Relaxed structures: Pd(111) on NaTaO3(001) (orthorhombic perovskite structure)

The metal film is strained to fit the substrate, and the learned potential PET-MAD placed it. DFT then relaxed the substrate's upper half and the film's two nearest planes, with the rest of the film rigid.

The substrate's slab alone (24 Na, 72 O and 24 Ta atoms), relaxed in r2SCAN+rVV10:
120
Lattice="5.5038 7.7425 0 -11.0076 7.7425 0 0 0 29.9655" pbc="T T F"
O -3.833 3.806 5.5
O 1.671 3.806 5.5
O -9.337 7.81 5.5
O -3.833 7.81 5.5
O 1.671 7.81 5.5
O -3.833 11.549 5.5
Na -8.124 5.808 6.002
Na -2.62 5.808 6.002
Na 2.884 5.808 6.002
O -5.712 5.808 6.092
O -0.208 5.808 6.092
O -5.712 13.551 6.092
Na -2.622 1.936 6.284
Na -8.126 9.679 6.284
Na -2.622 9.679 6.284
O -0.23 1.937 6.453
Ta -5.284 3.908 6.546
Ta 0.219 3.908 6.546
Ta -10.788 7.707 6.546
Ta -5.285 7.707 6.546
Ta 0.219 7.708 6.546
O -5.733 9.679 6.453
O -0.23 9.679 6.453
Ta -5.284 11.651 6.546
O -1.692 4.049 7.518
O -7.195 7.566 7.518
O -1.692 7.566 7.518
O 3.812 7.567 7.518
O -7.195 11.791 7.518
O -1.692 11.791 7.518
O -4.457 4.083 8.182
O 1.047 4.083 8.182
O -9.961 7.533 8.182
O -4.457 7.533 8.182
O 1.047 7.533 8.182
O -4.457 11.825 8.182
O -8.395 9.679 8.829
O -2.891 9.679 8.829
O 2.613 9.679 8.829
Ta -2.607 3.856 9.145
Ta -8.111 7.759 9.145
Ta -2.607 7.759 9.145
Ta 2.897 7.759 9.145
Ta -8.111 11.598 9.145
Ta -2.607 11.598 9.145
Na 0.255 1.936 9.333
Na -5.513 5.808 9.321
Na -0.009 5.808 9.321
Na -5.249 9.679 9.333
Na 0.255 9.679 9.333
Na -5.513 13.55 9.321
O -8.199 5.807 9.508
O -2.695 5.807 9.508
O 2.808 5.807 9.508
O -1.162 3.581 10.346
O -6.665 8.032 10.346
O -1.162 8.032 10.346
O 4.342 8.032 10.346
O -6.665 11.324 10.346
O -1.162 11.324 10.346
O -3.894 3.636 10.83
O 1.609 3.636 10.83
O -9.399 7.978 10.83
O -3.895 7.978 10.83
O 1.609 7.978 10.83
O -3.894 11.378 10.83
O -5.5 5.806 11.639
O 0.004 5.806 11.639
O -5.5 13.549 11.639
Na -2.504 1.935 11.806
Na -8.25 5.806 11.805
Na -2.746 5.806 11.805
Na 2.757 5.806 11.805
Na -8.008 9.678 11.806
Na -2.504 9.678 11.806
Ta -5.37 3.861 12.004
Ta 0.134 3.861 12.004
Ta -10.873 7.751 12.004
Ta -5.369 7.751 12.004
Ta 0.135 7.751 12.004
Ta -5.37 11.604 12.004
O -0.132 1.935 12.289
O -5.636 9.677 12.289
O -0.132 9.677 12.289
O -1.725 4.06 12.96
O -7.229 7.552 12.96
O -1.725 7.552 12.96
O 3.779 7.552 12.96
O -7.229 11.803 12.96
O -1.725 11.803 12.96
O -4.473 4.051 13.641
O 1.031 4.051 13.641
O -9.977 7.561 13.641
O -4.473 7.562 13.641
O 1.031 7.562 13.641
O -4.473 11.793 13.641
Ta -2.555 3.904 14.597
Ta -8.059 7.708 14.597
Ta -2.555 7.708 14.597
Ta 2.949 7.708 14.597
Ta -8.059 11.646 14.597
Ta -2.555 11.646 14.597
O -8.513 9.677 14.695
O -3.009 9.677 14.695
O 2.495 9.677 14.695
Na 0.106 1.935 14.867
Na -5.398 9.677 14.867
Na 0.106 9.677 14.867
O -2.974 5.806 15.042
O 2.53 5.806 15.042
O -2.974 13.549 15.042
Na -5.396 5.806 15.151
Na 0.108 5.806 15.151
Na -5.396 13.548 15.151
O -1.109 3.802 15.649
O -6.613 7.81 15.649
O -1.109 7.81 15.649
O 4.395 7.81 15.649
O -6.613 11.545 15.649
O -1.109 11.545 15.649

The strained film alone (80 Pd atoms), relaxed in r2SCAN+rVV10:
80
Lattice="5.5038 7.7425 0 -11.0076 7.7425 0 0 0 29.9655" pbc="T T F"
Pd -0.454 1.227 17.837
Pd -2.656 2.776 17.837
Pd -0.179 3.937 17.837
Pd -4.857 4.324 17.837
Pd 2.298 5.098 17.837
Pd -2.38 5.486 17.837
Pd -7.059 5.873 17.837
Pd 0.096 6.647 17.837
Pd -4.582 7.034 17.837
Pd -9.26 7.421 17.837
Pd 2.573 7.808 17.837
Pd -2.105 8.195 17.837
Pd -6.783 8.583 17.837
Pd 0.371 9.357 17.837
Pd -4.307 9.744 17.837
Pd -8.985 10.131 17.837
Pd -1.83 10.905 17.837
Pd -6.508 11.292 17.837
Pd -4.032 12.454 17.837
Pd -6.233 14.002 17.837
Pd -1.093 2.657 20.139
Pd 1.383 3.819 20.139
Pd -3.295 4.206 20.139
Pd -0.818 5.367 20.139
Pd -5.496 5.754 20.139
Pd 1.658 6.529 20.139
Pd -3.02 6.916 20.139
Pd -7.698 7.303 20.139
Pd 4.135 7.69 20.139
Pd -0.543 8.077 20.139
Pd -5.221 8.464 20.139
Pd -9.899 8.851 20.139
Pd 1.934 9.238 20.139
Pd -2.745 9.626 20.139
Pd -7.423 10.013 20.139
Pd -0.268 10.787 20.139
Pd -4.946 11.174 20.139
Pd -2.469 12.335 20.139
Pd -7.148 12.723 20.139
Pd -4.671 13.884 20.139
Pd 0.471 2.54 22.409
Pd -1.731 4.088 22.409
Pd 0.746 5.25 22.409
Pd -3.932 5.637 22.409
Pd 3.223 6.411 22.409
Pd -1.456 6.798 22.409
Pd -6.134 7.185 22.409
Pd 1.021 7.96 22.409
Pd -3.657 8.347 22.409
Pd -8.335 8.734 22.409
Pd 3.498 9.121 22.409
Pd -1.18 9.508 22.409
Pd -5.859 9.895 22.409
Pd 1.296 10.67 22.409
Pd -3.382 11.057 22.409
Pd -8.06 11.444 22.409
Pd -0.905 12.218 22.409
Pd -5.583 12.605 22.409
Pd -3.107 13.767 22.409
Pd -5.308 15.315 22.409
Pd -0.447 1.249 24.655
Pd -2.648 2.798 24.655
Pd -0.171 3.959 24.655
Pd -4.85 4.346 24.655
Pd 2.305 5.121 24.655
Pd -2.373 5.508 24.655
Pd -7.051 5.895 24.655
Pd 0.104 6.669 24.655
Pd -4.574 7.056 24.655
Pd -9.253 7.443 24.655
Pd 2.581 7.831 24.655
Pd -2.098 8.218 24.655
Pd -6.776 8.605 24.655
Pd 0.379 9.379 24.655
Pd -4.299 9.766 24.655
Pd -8.977 10.153 24.655
Pd -1.823 10.928 24.655
Pd -6.501 11.315 24.655
Pd -4.024 12.476 24.655
Pd -6.225 14.025 24.655
